Relaxed structures from a DFT study of these cases:
- HfCl4 adsorbed on a full inhibitor layer of aniline (bound by aniline + OH* → C6H6N* + H2O; 2.7 per nm²) on amorphous MoO3 with 4.1 OH per nm² (a model of molybdenum's native oxide)
- the reaction O-H* + HfCl4 → O-HfCl3* + HCl at a full inhibitor layer of aniline (bound by aniline + OH* → C6H6N* + H2O; 2.7 per nm²) on amorphous MoO3 with 4.1 OH per nm² (a model of molybdenum's native oxide)
- the reaction [C6H6N]* + HfCl4 → Cl* + [C6H6N]HfCl3 at a full inhibitor layer of aniline (bound by aniline + OH* → C6H6N* + H2O; 2.7 per nm²) on amorphous MoO3 with 4.1 OH per nm² (a model of molybdenum's native oxide)
- HfCl4 adsorbed on a full inhibitor layer of aniline (bound by aniline + OH* → C6H6N* + H2O; 2.7 per nm²), less one molecule per cell, on amorphous MoO3 with 4.1 OH per nm² (a model of molybdenum's native oxide)
- the reaction O-H* + HfCl4 → O-HfCl3* + HCl at a full inhibitor layer of aniline (bound by aniline + OH* → C6H6N* + H2O; 2.7 per nm²), less one molecule per cell, on amorphous MoO3 with 4.1 OH per nm² (a model of molybdenum's native oxide)
- the reaction [C6H6N]* + HfCl4 → Cl* + [C6H6N]HfCl3 at a full inhibitor layer of aniline (bound by aniline + OH* → C6H6N* + H2O; 2.7 per nm²), less one molecule per cell, on amorphous MoO3 with 4.1 OH per nm² (a model of molybdenum's native oxide)

They can include metastable forms and reference structures, such as a clean host or a free molecule. Learned potentials proposed many of the starting structures, and made any amorphous part.

A slab (C18H21Mo24N3O72), relaxed in r2SCAN+rVV10 with the first 43 atoms held:
138
Lattice="13 0 0 -6.5 11.2583 0 0 0 30" pbc="T T F"
O -2.151 4.494 6
O -0.95 9.185 7.229
O 8.567 1.091 7.396
Mo -2.117 4.834 7.626
O -1.539 6.527 7.747
O 6.435 5.624 7.984
O 9.152 5.327 8.115
O -0.499 4.087 8.322
O 10.257 3.019 8.43
O 5.813 8.746 8.506
O 2.169 2.164 8.592
O 3.189 4.625 8.637
Mo -1.074 8.255 8.609
O 0.763 7.199 8.722
Mo 8.963 1.84 8.828
O 2.924 8.847 8.979
O 7.749 3.328 9.081
Mo 7.602 5.463 9.164
O -2.623 8.65 9.317
O 4.824 2.537 9.488
Mo 2.947 3.269 9.6
O 0.022 9.267 9.84
O 9.829 0.616 9.915
O -0.38 1.605 9.937
O 7.693 7.056 9.885
Mo 1.635 8.255 9.87
Mo -0.291 3.282 9.985
O -5.095 9.765 10.029
O 7.378 1.193 10.089
Mo 6.277 8.704 10.109
O -2.503 11.09 10.23
Mo 6.331 2.698 10.397
O 1.331 3.843 10.587
O 6.424 4.612 10.554
O -1.199 6.78 10.633
O 5.244 7.024 10.683
O 5.21 9.742 10.908
Mo -3.538 9.984 10.949
O 9.081 5.018 10.977
O -1.529 3.874 11.064
O 2.178 7.141 11.236
O 3.85 4.557 11.278
O 2.118 9.838 11.312
O 2.989 2.053 11.425
Mo 9.037 0.247 11.622
O 9.083 2.44 11.685
Mo 4.896 5.772 11.9
O -2.711 8.585 11.989
O 5.99 2.467 12.063
Mo 9.665 4.033 12.279
Mo -1.511 7.217 12.256
O -4.12 10.89 12.338
O 7.084 8.286 12.453
O 10.306 0.184 12.707
O 7.54 0.521 12.843
O 0.134 7.765 12.758
O -2.126 5.707 12.934
Mo 2.708 1.685 13.101
O 0.806 1.927 13.078
O 6.114 5.134 13.099
O 3.919 6.693 13.086
Mo 1.987 7.223 13.248
O 4.542 0.781 13.385
O 11.086 3.04 13.479
O 8.584 4.357 13.608
Mo 6.206 1.157 13.883
O 3.243 3.084 13.865
O 1.521 5.871 14.149
Mo 7.123 8.354 14.187
Mo -0.565 2.233 14.298
O 2.266 8.523 14.29
O -1.878 7.833 14.45
O 6.503 2.784 14.636
O -4.397 9.085 14.79
O 5.743 9.242 14.838
O 2.358 0.683 14.925
Mo 6.718 4.7 14.927
O 7.229 6.671 14.893
O 11.972 0.712 15.043
O 6.339 0.105 15.228
O 0.084 3.247 15.495
H 9.781 0.562 15.668
O 5.275 4.928 15.731
H -1.382 10.634 15.731
H 8.655 6.576 15.895
O -2.24 10.155 15.964
Mo -2.373 8.193 16.051
O 10.124 2.991 16.212
O 7.913 4.543 16.241
N 3.318 10.97 16.231
O -3.477 6.54 16.368
Mo -4.109 10.965 16.405
H -0.678 4.593 16.51
Mo 5.159 10.423 16.548
O -5.838 10.642 16.707
H 8.244 1.693 16.899
Mo 9.871 4.485 17.018
O -1.042 7.846 16.994
C 2.21 10.857 17.064
H 1.339 5.197 17.152
N -1.257 4.926 17.29
C 7.969 0.753 17.364
H 2.421 8.743 17.394
O -3.773 9.071 17.364
O 5.011 9.03 17.48
O 2.879 0.767 17.607
H -4.585 8.6 17.585
C 1.861 9.635 17.647
H 11.055 1.35 17.773
N 11.631 0.536 17.975
C 0.924 5.515 18.102
C 6.902 0.685 18.244
C -0.466 5.452 18.299
H 6.336 1.581 18.471
C 0.785 9.577 18.514
O 9.406 4.242 18.621
C 0.052 10.726 18.815
H 0.505 8.627 18.949
C 12.518 0.776 19.006
H 2.818 6.004 18.959
H -0.939 2.877 19.077
C 1.747 5.965 19.119
H 6.634 9.984 19.233
C -0.337 2.081 19.502
C -1.012 5.875 19.519
H -0.797 10.666 19.486
C -6.224 11.001 19.578
H -2.084 5.841 19.668
C 1.206 6.367 20.339
C 0.576 2.353 20.504
C -0.173 6.32 20.529
C 1.181 0.026 20.586
H 0.69 3.372 20.856
C 1.349 1.329 21.044
H -4.733 10.48 21.015
H 1.852 6.726 21.13
H -0.601 6.64 21.471
H 2.075 1.544 21.819

A slab (C18H21Mo24N3O72), relaxed in r2SCAN+rVV10 with the first 43 atoms held:
138
Lattice="13 0 0 -6.5 11.2583 0 0 0 30" pbc="T T F"
O -2.151 4.494 6
O -0.95 9.185 7.229
O 8.567 1.091 7.396
Mo -2.117 4.834 7.626
O -1.539 6.527 7.747
O 6.435 5.624 7.984
O 9.152 5.327 8.115
O -0.499 4.087 8.322
O 10.257 3.019 8.43
O 5.813 8.746 8.506
O 2.169 2.164 8.592
O 3.189 4.625 8.637
Mo -1.074 8.255 8.609
O 0.763 7.199 8.722
Mo 8.963 1.84 8.828
O 2.924 8.847 8.979
O 7.749 3.328 9.081
Mo 7.602 5.463 9.164
O -2.623 8.65 9.317
O 4.824 2.537 9.488
Mo 2.947 3.269 9.6
O 0.022 9.267 9.84
O 9.829 0.616 9.915
O -0.38 1.605 9.937
O 7.693 7.056 9.885
Mo 1.635 8.255 9.87
Mo -0.291 3.282 9.985
O -5.095 9.765 10.029
O 7.378 1.193 10.089
Mo 6.277 8.704 10.109
O -2.503 11.09 10.23
Mo 6.331 2.698 10.397
O 1.331 3.843 10.587
O 6.424 4.612 10.554
O -1.199 6.78 10.633
O 5.244 7.024 10.683
O 5.21 9.742 10.908
Mo -3.538 9.984 10.949
O 9.081 5.018 10.977
O -1.529 3.874 11.064
O 2.178 7.141 11.236
O 3.85 4.557 11.278
O 2.118 9.838 11.312
O 3.013 2.053 11.405
Mo 9.031 0.248 11.619
O 9.092 2.436 11.672
Mo 4.896 5.771 11.902
O -2.713 8.588 11.994
O 5.989 2.467 12.063
Mo 9.663 4.029 12.278
Mo -1.522 7.211 12.257
O -4.12 10.896 12.333
O 7.081 8.312 12.464
O 10.295 0.187 12.712
O 7.535 0.524 12.841
O 0.117 7.743 12.783
O -2.142 5.704 12.932
O 0.803 1.953 12.98
Mo 2.697 1.699 13.078
O 6.104 5.137 13.105
O 3.914 6.69 13.087
Mo 1.97 7.156 13.244
O 4.527 0.79 13.394
O 11.045 3.046 13.543
O 8.55 4.335 13.581
O 3.226 3.098 13.847
Mo 6.195 1.159 13.878
O 1.501 5.736 14.031
Mo -0.548 2.203 14.242
Mo 7.123 8.352 14.198
O 2.217 8.384 14.38
O -1.945 7.836 14.477
O 6.492 2.78 14.647
O -4.419 9.113 14.819
O 2.285 0.718 14.893
Mo 6.757 4.689 14.924
O 7.29 6.66 14.863
O 5.721 9.187 14.876
O 11.993 0.662 14.954
O 6.326 0.1 15.218
H 9.81 0.488 15.393
O 0.114 3.137 15.475
H -1.412 10.697 15.723
O 5.33 4.957 15.751
H 8.689 6.595 15.838
O -2.287 10.232 15.926
Mo -2.411 8.275 16.068
N 3.311 11.01 16.097
O 7.976 4.542 16.208
Mo -4.154 11.03 16.394
H 1.88 5.13 16.465
O -3.546 6.648 16.469
Mo 5.126 10.448 16.518
H 8.472 1.937 16.588
H -0.546 4.903 16.632
O -5.87 10.657 16.704
C 2.201 11.084 16.935
O 10.378 3.444 17.018
O -1.058 7.987 17.002
C 8.093 1.075 17.127
C 1.379 5.477 17.36
H 2.183 8.996 17.447
O -3.781 9.177 17.404
C 0.005 5.343 17.454
O 4.938 9.119 17.534
O 2.817 0.862 17.576
H 11.114 1.482 17.593
Mo 9.55 4.826 17.59
H -4.597 8.711 17.617
C 1.725 9.963 17.618
N 11.605 0.631 17.871
C 7.026 1.204 18
H 6.571 2.176 18.149
H 3.17 6.193 18.307
C 2.098 6.07 18.394
C 0.64 10.099 18.469
C -0.67 5.774 18.602
C 6.538 0.084 18.664
H -0.744 3.006 18.745
N -2.041 5.608 18.719
C 12.49 0.877 18.902
O 8.482 4.5 18.855
H 0.255 9.222 18.973
H 5.684 0.176 19.325
C -0.248 2.205 19.279
H 6.42 10.066 19.315
C 1.43 6.516 19.534
H -2.391 5.998 19.589
C 0.058 6.369 19.645
C -6.359 11.093 19.58
C 0.665 2.481 20.279
H 1.985 6.982 20.34
H 0.878 3.514 20.532
H -0.463 6.71 20.534
C 1.043 0.125 20.589
C 1.32 1.444 20.938
H -4.959 10.572 21.107
H 2.042 1.661 21.715

A slab (C18Cl4H21HfMo24N3O72), relaxed in r2SCAN+rVV10 with the first 43 atoms held:
143
Lattice="13 0 0 -6.5 11.2583 0 0 0 30" pbc="T T F"
O -2.151 4.494 6
O -0.95 9.185 7.229
O 8.567 1.091 7.396
Mo -2.117 4.834 7.626
O -1.539 6.527 7.747
O 6.435 5.624 7.984
O 9.152 5.327 8.115
O -0.499 4.087 8.322
O 10.257 3.019 8.43
O 5.813 8.746 8.506
O 2.169 2.164 8.592
O 3.189 4.625 8.637
Mo -1.074 8.255 8.609
O 0.763 7.199 8.722
Mo 8.963 1.84 8.828
O 2.924 8.847 8.979
O 7.749 3.328 9.081
Mo 7.602 5.463 9.164
O -2.623 8.65 9.317
O 4.824 2.537 9.488
Mo 2.947 3.269 9.6
O 0.022 9.267 9.84
O 9.829 0.616 9.915
O -0.38 1.605 9.937
O 7.693 7.056 9.885
Mo 1.635 8.255 9.87
Mo -0.291 3.282 9.985
O -5.095 9.765 10.029
O 7.378 1.193 10.089
Mo 6.277 8.704 10.109
O -2.503 11.09 10.23
Mo 6.331 2.698 10.397
O 1.331 3.843 10.587
O 6.424 4.612 10.554
O -1.199 6.78 10.633
O 5.244 7.024 10.683
O 5.21 9.742 10.908
Mo -3.538 9.984 10.949
O 9.081 5.018 10.977
O -1.529 3.874 11.064
O 2.178 7.141 11.236
O 3.85 4.557 11.278
O 2.118 9.838 11.312
O 3.001 2.059 11.425
Mo 9.043 0.246 11.622
O 9.101 2.438 11.681
Mo 4.891 5.774 11.897
O -2.713 8.588 11.984
O 5.991 2.472 12.065
Mo 9.661 4.035 12.287
Mo -1.515 7.218 12.256
O -4.129 10.898 12.331
O 7.089 8.286 12.434
O 10.303 0.18 12.719
O 7.548 0.533 12.838
O 0.136 7.754 12.756
O -2.145 5.714 12.93
Mo 2.716 1.681 13.099
O 0.837 1.999 13.072
O 6.109 5.118 13.091
O 3.925 6.694 13.086
Mo 1.978 7.202 13.247
O 4.55 0.738 13.347
O 11.052 3.061 13.554
O 8.554 4.332 13.602
Mo 6.194 1.151 13.861
O 3.314 3.048 13.878
O 1.528 5.821 14.107
Mo 7.131 8.338 14.168
Mo -0.533 2.28 14.309
O 2.252 8.476 14.323
O -1.865 7.866 14.422
O 6.46 2.782 14.648
O 7.276 6.64 14.841
O -4.398 9.081 14.763
O 5.74 9.21 14.823
O 2.353 0.666 14.921
Mo 6.694 4.687 14.902
O 12.032 0.74 15.03
O 6.332 0.087 15.193
H 9.872 0.466 15.364
O 0.07 3.263 15.539
O 5.256 4.983 15.687
H 8.717 6.573 15.676
H -1.382 10.64 15.695
Mo -2.344 8.2 16.036
O -2.232 10.159 15.951
N 3.355 10.992 16.07
O 7.873 4.532 16.266
O -3.475 6.563 16.258
Mo -4.119 10.939 16.402
H 8.481 1.916 16.5
Mo 5.156 10.398 16.508
O -5.844 10.59 16.697
O 10.504 3.863 16.868
C 2.229 11.068 16.882
C 8.104 1.055 17.045
O -1.009 7.824 16.967
H -0.422 4.688 17.322
O -3.731 9.06 17.349
H 2.222 8.989 17.424
O 4.932 9.043 17.473
O 2.842 0.744 17.611
Mo 9.378 4.89 17.551
C 1.743 9.951 17.566
H 11.096 1.362 17.706
H -4.492 8.536 17.651
H 1.965 4.957 17.773
N 11.606 0.512 17.933
C 6.998 1.176 17.871
H 6.506 2.136 17.974
C -0.105 5.261 18.183
C 1.244 5.426 18.432
C 0.631 10.084 18.381
C 6.503 0.061 18.536
Cl 7.532 6.65 18.586
O 8.464 3.888 18.811
N -2.408 5.765 18.812
H 0.243 9.212 18.891
C 12.417 0.691 19.034
C -1.046 5.881 19.023
H 5.628 0.156 19.167
H -1.02 2.794 19.156
H 6.523 9.884 19.204
Cl 4.931 4.552 19.49
C 1.677 6.206 19.504
H -2.922 6.363 19.461
C -0.466 1.973 19.599
C 6.628 10.883 19.609
H 2.737 6.342 19.678
Hf 7.178 4.53 20.149
C -0.606 6.663 20.107
C 0.747 6.815 20.345
C 0.361 2.189 20.684
C -5.555 11.112 20.702
H -1.339 7.137 20.752
H 0.454 3.187 21.095
H -5.012 10.282 21.14
C 1.077 1.131 21.24
H 1.081 7.418 21.18
Cl 7.142 2.534 21.357
Cl 8.102 5.891 21.829
H 1.728 1.301 22.087
